Relaxed point defects in Cd4SSe3 (Pmn21)

Each is one defect in a periodic cell, named by the atoms that it adds and removes. Nearby atoms may have rearranged, and its site needn't be the most stable one. Unless it was free, the lattice is the bulk crystal's, which may come from another functional.

Br in place of one Se atom (BrCd24S6Se17, charge -1), loosely relaxed in r2SCAN:
48
Lattice="0 7.4395 -6.999 8.5894 0 -6.999 -8.5894 -7.4395 -6.999" pbc="T T T"
Cd 0.023 -1.172 -17.533
Cd 2.118 2.533 -17.061
Se -2.141 -2.457 -16.685
S -0.011 1.243 -16.646
Cd -4.896 0.865 -14.268
Cd 2.134 -2.049 -14.113
Cd -0.33 1.426 -14.119
Cd -2.124 -2.677 -14.016
Cd 4.244 1.223 -14.018
Cd 6.367 4.996 -14.045
Se -1.816 -5.211 -13.485
Se -2.603 2.401 -13.261
Se 2.015 2.48 -13.25
S -4.198 -1.465 -13.204
Se -0.138 -1.046 -13.229
Br 1.528 -4.229 -12.626
Cd -1.932 -4.984 -10.874
Cd -4.282 -1.336 -10.687
Cd -2.145 2.481 -10.664
Cd -6.41 -5.097 -10.616
Cd 4.312 -1.221 -10.634
Cd 0 -1.131 -10.581
Cd 2.07 2.499 -10.569
Cd 4.325 6.233 -10.649
Cd 6.503 2.482 -10.543
Se -4.106 -6.144 -9.87
Se -2.096 -2.526 -9.755
S -0.053 1.301 -9.762
Se -6.439 -2.539 -9.692
Se -4.282 1.16 -9.692
Se 4.272 1.269 -9.735
Se -2.144 4.971 -9.715
Se 2.145 5.011 -9.702
Se 2.152 -2.315 -9.551
Cd -7.609 -6.504 -7.371
Cd -0.045 1.248 -7.202
Cd -2.282 -2.562 -7.099
Cd 4.429 1.202 -7.043
Cd 2.206 4.934 -7.002
Cd 2.155 -2.374 -6.91
Se 2.168 2.374 -6.28
S -4.279 -1.192 -6.196
Se -0.126 -1.235 -6.223
S 4.295 -1.24 -6.205
Se -2.177 2.484 -6.213
Se -0.012 6.121 -6.174
Cd -0.006 -1.122 -3.565
S 0.017 1.285 -2.79

Br in place of one Se atom (BrCd48S12Se35, charge +1), relaxed in r2SCAN:
96
Lattice="8.5894 7.4395 -6.999 -8.5894 7.4395 -6.999 0 14.8789 6.999" pbc="T T T"
Cd 0.002 13.728 -10.56
Cd 0.001 21.163 -10.296
Se -2.138 12.412 -9.708
Se 2.142 12.413 -9.708
S 0.002 16.13 -9.711
S 0.002 23.6 -9.719
Cd -0.007 8.69 -7.171
Cd -0.006 16.134 -7.162
Cd -4.291 8.568 -7.066
Cd 4.277 8.567 -7.066
Cd -6.19 12.292 -7.136
Cd 6.169 12.29 -7.141
Cd -2.187 12.417 -7.057
Cd 2.17 12.416 -7.056
Cd -4.278 16.03 -7.078
Cd 4.266 16.03 -7.079
Cd -0.006 23.587 -7.144
Cd -2.212 19.855 -7.037
Cd 2.198 19.855 -7.036
Se -6.455 9.877 -6.192
Se -2.163 9.905 -6.219
Se 2.151 9.905 -6.219
Se 6.441 9.877 -6.193
S -4.286 13.635 -6.203
S 4.271 13.634 -6.204
Se -0.008 13.664 -6.211
Se -2.158 17.345 -6.21
Se 2.147 17.344 -6.209
Se -0.007 21.097 -6.231
Se -2.164 24.787 -6.209
Se 2.154 24.787 -6.209
Se -0.006 28.531 -6.213
Cd -4.309 6.187 -3.675
Cd 4.314 6.186 -3.674
Cd -4.288 21.07 -3.661
Cd 4.293 21.069 -3.662
Cd 0.002 6.306 -3.584
Cd -2.098 9.91 -3.574
Cd 2.106 9.911 -3.573
Cd -4.266 13.639 -3.649
Cd 4.27 13.639 -3.649
Cd 0.002 13.742 -3.56
Cd 0.002 21.175 -3.563
Cd -2.087 24.778 -3.553
Cd 2.093 24.779 -3.553
Cd -6.492 9.877 -3.533
Cd 6.499 9.876 -3.534
Cd -2.083 17.345 -3.55
Cd 2.091 17.346 -3.549
Cd -6.474 17.356 -3.527
Cd 6.482 17.356 -3.527
Se -2.131 4.976 -2.735
Se 2.134 4.977 -2.734
Se -4.283 8.659 -2.724
S 0.002 8.702 -2.731
Se 4.288 8.659 -2.724
Se -6.417 12.397 -2.718
Se -2.128 12.408 -2.705
Se 2.132 12.408 -2.705
Se 6.419 12.396 -2.718
Se -4.284 16.106 -2.712
S 0.003 16.139 -2.718
Se 4.29 16.106 -2.712
Se -6.447 19.865 -2.71
Se -2.136 19.856 -2.716
Se 2.139 19.857 -2.716
Se 6.451 19.866 -2.71
Se -4.292 23.548 -2.714
Se 4.296 23.548 -2.715
S 0.002 23.577 -2.719
Cd -0.007 1.225 -0.19
Cd -0.006 8.93 -0.231
Cd -0.006 16.129 -0.169
Cd -2.211 12.432 -0.051
Cd 2.198 12.432 -0.05
Cd -4.302 16.023 -0.056
Cd 4.29 16.024 -0.056
Cd -6.394 19.855 -0.054
Cd -2.209 19.853 -0.063
Cd 2.196 19.852 -0.062
Cd 6.381 19.856 -0.055
Br -0.008 6.215 0.79
Se -2.19 9.9 0.808
Se 2.178 9.9 0.808
S -4.302 13.618 0.784
S 4.29 13.618 0.784
Se -0.006 13.651 0.782
Se -2.16 17.343 0.78
Se 2.149 17.343 0.781
S -4.299 21.054 0.782
Se -0.006 21.094 0.777
S 4.288 21.054 0.782
Cd 0.002 13.738 3.434
Cd -2.094 17.321 3.426
Cd 2.101 17.323 3.428
S 0.002 16.145 4.272
